Relaxed surfaces of K3BaPt8 (R3m)

Miller indices refer to the conventional cell with roughly a = 5.6 Å, c = 27.3 Å. A slab's termination, or an adsorbate's site, needn't be the most stable one. Unless it was free, the lattice is the bulk crystal's, which may come from another functional.

A (0001) slab (2 Ba, 6 K and 16 Pt atoms), relaxed in r2SCAN with the first 12 atoms held:
24
Lattice="5.5269 0 0 -2.7634 4.7864 0 0 0 33.2732" pbc="T T F"
Pt 2.763 1.595 12.422
K 0 0 13.05
Pt 2.763 0.002 14.68
Pt 1.383 2.392 14.68
Pt 4.144 2.392 14.68
K 0 0 16.359
Pt 0 3.191 16.914
K 2.763 1.595 17.423
Pt 0 1.597 19.157
Pt -1.381 3.988 19.157
Pt 1.381 3.988 19.157
Ba 2.763 1.595 20.859
K 0 3.191 8.005
Pt 0 0 8.143
Pt 1.408 0.813 10.182
Pt 4.119 0.813 10.182
Pt 2.763 3.161 10.182
Ba 0 3.191 11.834
Pt 0 0 21.404
K 0 3.191 22.058
Pt 1.393 0.804 23.632
Pt 4.134 0.804 23.632
Pt 2.763 3.178 23.632
K 0 3.191 25.483

A (10-14) slab (3 Ba, 9 K and 24 Pt atoms), relaxed in r2SCAN with the first 16 atoms held:
36
Lattice="5.5269 0 0 0 11.0447 0 0 0 27.5367" pbc="T T F"
Pt 1.383 5.443 11.824
Pt 4.144 5.443 11.824
Pt 1.383 10.99 11.806
Pt 4.144 10.99 11.806
K 0 2.699 12.789
Ba 0 8.216 12.793
Pt 2.763 1.327 13.758
Pt 2.763 4.074 13.77
Pt 2.763 6.825 13.775
Pt 2.763 9.609 13.761
K 0 11.042 14.701
K 0 5.411 14.778
Pt 1.38 2.711 15.713
Pt 4.146 2.711 15.713
Pt 1.381 8.209 15.73
Pt 4.146 8.209 15.73
Pt 1.407 8.173 8.176
Pt 4.119 8.173 8.176
K 2.763 0.096 8.432
Ba 2.763 5.357 8.629
Pt 0 6.721 9.899
Pt 0 9.698 9.881
Pt 0 1.377 9.989
Pt 0 3.962 9.986
K 2.763 2.638 10.856
K 2.763 8.276 10.878
K 2.763 5.457 16.747
Ba 2.763 10.988 16.661
Pt 0 4.179 17.526
Pt 0 6.752 17.537
Pt 0 1.474 17.661
Pt 0 9.461 17.669
K 2.763 2.948 19.17
K 2.763 8.006 19.186
Pt 1.392 11.007 19.358
Pt 4.135 11.007 19.358
